Relaxed point defects in Ca3Mg7Pt4 (C2/m)

Each is one defect in a periodic cell, named by the atoms that it adds and removes. Nearby atoms may have rearranged, and its site needn't be the most stable one. Unless it was free, the lattice is the bulk crystal's, which may come from another functional.

One Mg vacancy (Ca12Mg27Pt16), relaxed in r2SCAN:
55
Lattice="-8.1492 -6.463 -0.0045 2.2502 -6.463 8.5203 -8.1492 10.7716 -0.0045" pbc="T T T"
Ca -8.156 2.149 -0.002
Ca -8.155 6.462 0.03
Mg -5.285 0.026 0.136
Mg -5.246 -4.3 0.177
Mg -13.386 2.207 0.201
Mg -5.236 4.213 0.235
Pt -2.797 0.019 1.282
Pt -10.955 -2.187 1.608
Pt -10.968 2.161 1.577
Pt -10.963 6.481 1.571
Mg -9.605 -4.376 2.332
Pt -6.956 -4.29 2.292
Pt -6.97 -0.017 2.303
Pt -15.148 2.178 2.288
Pt -6.967 4.277 2.332
Mg -1.489 -2.069 2.357
Ca -13.04 -0.004 2.424
Mg -9.631 -0.004 2.425
Mg -9.615 4.306 2.395
Ca -4.813 -2.073 2.508
Ca -12.996 4.33 2.481
Ca -4.774 2.018 2.565
Mg -7.84 -6.432 3.598
Mg -7.908 -2.18 3.606
Mg -7.868 2.141 3.623
Mg -7.909 6.476 3.601
Mg -2.933 -4.313 4.248
Mg -11.115 -2.15 4.264
Mg -11.099 2.154 4.253
Mg -6.18 -8.604 4.888
Mg -6.141 -4.283 4.905
Mg -6.208 -0.031 4.914
Mg -6.139 4.295 4.91
Ca -9.235 -4.39 6.004
Ca -1.125 -2.018 5.951
Ca -9.202 -0.021 6.025
Mg -4.418 -6.459 6.086
Ca -1.008 -6.459 6.087
Mg -12.582 0.002 6.112
Pt -7.078 -6.446 6.208
Pt 1.068 -4.277 6.184
Pt -7.093 -2.173 6.219
Mg -4.443 -2.087 6.18
Pt -7.049 2.13 6.218
Mg -4.411 2.069 6.159
Pt -3.081 -8.623 6.934
Pt -3.093 -4.276 6.903
Pt -11.234 -2.172 6.936
Pt -3.102 -0.019 7.233
Mg -0.663 -4.213 8.281
Mg -8.802 -2.163 8.334
Mg -8.811 2.101 8.305
Mg -8.764 -6.489 8.376
Ca -5.893 -8.612 8.513
Ca -5.893 4.309 8.481
